Relaxed structures: R-3c Cr2O3(0001) on P41212 SiO2(101)

2 cells of Cr2O3(0001) on 1 of SiO2(101), with [1-210] along [010]; the film is strained by +0.2% and −1.2% in the plane and +0.4% along its normal. The learned potential PET-MAD placed the film on the substrate, for up to three pairs of terminations. DFT then relaxed up to 6 Å on each side of the interface, with the rest of the substrate held and the rest of the film rigid, and the same atoms of each slab alone.

The interface (32 Cr, 88 O and 20 Si atoms), relaxed in r2SCAN+rVV10:
140
Lattice="4.9536 0 0 0 8.4577 0 0 0 51.2" pbc="T T F"
O 3.907 5.023 6.804
Si 4.208 5.911 8.019
O 3.921 7.579 7.957
O 0.823 5.942 8.559
O 2.117 0.856 8.769
O 4.556 1.629 8.769
Si 1.109 2.041 8.876
Si 3.637 0.254 9.005
O 1.571 3.469 9.222
O 3.326 5.465 9.381
Si 1.78 5.123 9.513
O 3.789 8.297 10.547
O 1.321 5.317 11.039
Si 3.987 0.318 12.085
O 3.653 1.9 12.087
O 0.569 0.077 12.517
Si 0.964 4.868 12.527
O 4.385 4.381 12.62
O 1.908 3.646 12.993
Si 3.441 3.158 13.087
O 3.046 7.95 13.097
O 1.174 6.131 13.506
Si 1.513 7.708 13.531
O 3.779 2.687 14.592
O 1.302 8.242 15.037
Si 3.989 3.22 16.098
O 3.651 4.797 16.122
O 0.569 2.978 16.532
Si 0.964 7.77 16.542
O 4.385 7.282 16.636
O 1.908 6.547 17.008
O 3.046 2.393 17.112
Si 3.441 6.06 17.102
O 1.174 0.575 17.521
Si 1.513 2.152 17.546
O 3.779 5.588 18.607
O 1.302 2.685 19.052
Si 3.989 6.121 20.113
O 3.651 7.698 20.138
O 0.569 5.88 20.547
Si 0.964 2.213 20.557
O 4.385 1.726 20.651
O 1.908 0.991 21.023
Si 3.441 0.503 21.117
O 3.046 5.295 21.127
O 1.169 3.471 21.533
Si 1.515 5.043 21.581
O 3.845 0.104 22.599
O 1.364 5.433 23.154
O 1.065 8.241 23.972
Si 4.483 0.293 24.055
O 4.253 1.797 24.61
Si 1.729 4.911 24.645
O 3.177 4.217 24.672
O 3.601 7.724 24.955
Si 2.003 7.817 25.244
O 0.689 3.895 25.311
Si 4.193 3.196 25.454
O 1.628 6.24 25.64
O 1.652 0.428 26.34
O 3.813 3.003 27.006
Cr 2.804 1.393 27.453
Cr 0.681 5.956 27.637
O 1.47 4.469 28.347
O 3.929 5.991 28.292
O 3.924 0.281 28.367
O 1.343 1.832 28.429
O 1.54 7.325 28.441
Cr 0.637 0.303 29.333
Cr 3.117 4.604 29.271
Cr 3.165 7.363 29.517
Cr 0.794 3.142 29.637
O 2.221 0.283 30.596
O 4.892 1.665 30.615
O 2.445 3.22 30.559
O 4.692 4.529 30.556
O 2.436 5.824 30.591
O 4.834 7.442 30.617
Cr 3.186 1.686 31.548
Cr 0.699 5.932 31.531
Cr 0.702 0.291 31.903
Cr 3.198 4.524 31.909
O 3.953 0.39 32.857
O 1.667 1.698 32.86
O 3.952 3.006 32.862
O 1.476 4.619 32.857
O 4.144 5.927 32.86
O 1.476 7.235 32.862
Cr 0.712 3.101 33.817
Cr 3.189 7.33 33.817
Cr 3.192 1.705 34.183
Cr 0.715 5.933 34.183
O 2.427 0.187 35.142
O 4.905 1.8 35.137
O 2.236 3.108 35.14
O 4.904 4.415 35.142
O 2.428 6.029 35.137
O 4.713 7.337 35.14
Cr 0.715 0.282 36.097
Cr 3.192 4.511 36.097
Cr 0.712 3.114 36.463
Cr 3.189 7.343 36.463
O 4.144 0.288 37.42
O 1.476 1.596 37.422
O 3.953 3.209 37.417
O 1.667 4.517 37.42
O 3.952 5.825 37.422
O 1.476 7.438 37.417
Cr 3.189 1.692 38.377
Cr 0.712 5.92 38.377
Cr 0.715 0.295 38.743
Cr 3.192 4.524 38.743
O 2.428 0.391 39.697
O 4.713 1.698 39.7
O 2.427 3.006 39.702
O 4.905 4.619 39.697
O 2.236 5.927 39.7
O 4.904 7.235 39.702
Cr 0.717 3.103 40.55
Cr 3.194 7.332 40.55
Cr 3.186 1.709 41.119
Cr 0.71 5.937 41.119
O 3.96 0.191 41.979
O 1.472 1.8 41.972
O 4.135 3.119 41.982
O 1.483 4.42 41.979
O 3.949 6.029 41.972
O 1.658 7.348 41.982
Cr 0.714 0.292 42.982
Cr 3.191 4.521 42.982
Cr 0.717 3.119 43.327
Cr 3.194 7.348 43.327
O 2.252 0.229 44.249
O 0.007 1.644 44.246
O 2.358 3.245 44.24
O 4.729 4.458 44.249
O 2.484 5.872 44.246
O 4.835 7.474 44.24
Cr 3.205 1.706 44.414
Cr 0.728 5.935 44.414

The strained slab of R-3c Cr2O3(0001) alone (32 Cr and 48 O atoms), relaxed in r2SCAN+rVV10:
80
Lattice="4.9536 0 0 0 8.4577 0 0 0 30.24" pbc="T T F"
Cr 3.229 1.77 6.699
Cr 0.752 5.998 6.699
O 1.502 1.819 7.148
O 4.159 3.226 7.148
O 3.979 6.048 7.148
O 1.682 7.454 7.148
O 4.066 0.261 7.152
O 1.589 4.489 7.152
Cr 0.758 0.357 8.162
Cr 3.235 4.586 8.162
Cr 0.759 3.177 8.375
Cr 3.236 7.405 8.375
O 2.3 0.344 9.424
O 4.944 1.687 9.426
O 2.448 3.265 9.421
O 4.777 4.573 9.424
O 2.467 5.916 9.426
O 4.924 7.494 9.421
Cr 3.237 1.762 10.385
Cr 0.76 5.991 10.385
Cr 0.757 0.357 10.742
Cr 3.234 4.585 10.742
O 4.003 0.455 11.697
O 1.718 1.763 11.7
O 4.003 3.071 11.702
O 1.526 4.684 11.697
O 4.195 5.992 11.7
O 1.526 7.3 11.702
Cr 0.763 3.166 12.657
Cr 3.24 7.395 12.657
Cr 3.242 1.77 13.023
Cr 0.766 5.999 13.023
O 2.478 0.252 13.982
O 0.002 1.865 13.978
O 2.287 3.173 13.98
O 0.001 4.481 13.982
O 2.478 6.094 13.978
O 4.764 7.402 13.98
Cr 0.766 0.347 14.937
Cr 3.242 4.576 14.937
Cr 0.763 3.179 15.303
Cr 3.239 7.408 15.303
O 4.195 0.353 16.26
O 1.526 1.661 16.262
O 4.003 3.274 16.257
O 1.718 4.582 16.26
O 4.003 5.89 16.262
O 1.526 7.503 16.257
Cr 3.24 1.757 17.217
Cr 0.763 5.986 17.217
Cr 0.766 0.36 17.583
Cr 3.242 4.589 17.583
O 2.478 0.456 18.538
O 4.764 1.764 18.54
O 2.478 3.071 18.542
O 0.002 4.685 18.538
O 2.287 5.992 18.54
O 0.001 7.3 18.542
Cr 0.768 3.168 19.39
Cr 3.245 7.397 19.39
Cr 3.237 1.774 19.959
Cr 0.76 6.003 19.959
O 4.011 0.256 20.819
O 1.523 1.866 20.812
O 4.186 3.184 20.822
O 1.534 4.485 20.819
O 4 6.095 20.812
O 1.709 7.413 20.822
Cr 0.765 0.357 21.823
Cr 3.242 4.586 21.823
Cr 0.768 3.184 22.167
Cr 3.245 7.413 22.167
O 2.303 0.294 23.089
O 0.057 1.709 23.086
O 2.409 3.31 23.081
O 4.779 4.523 23.089
O 2.534 5.938 23.086
O 4.886 7.539 23.081
Cr 3.256 1.771 23.254
Cr 0.779 6 23.254
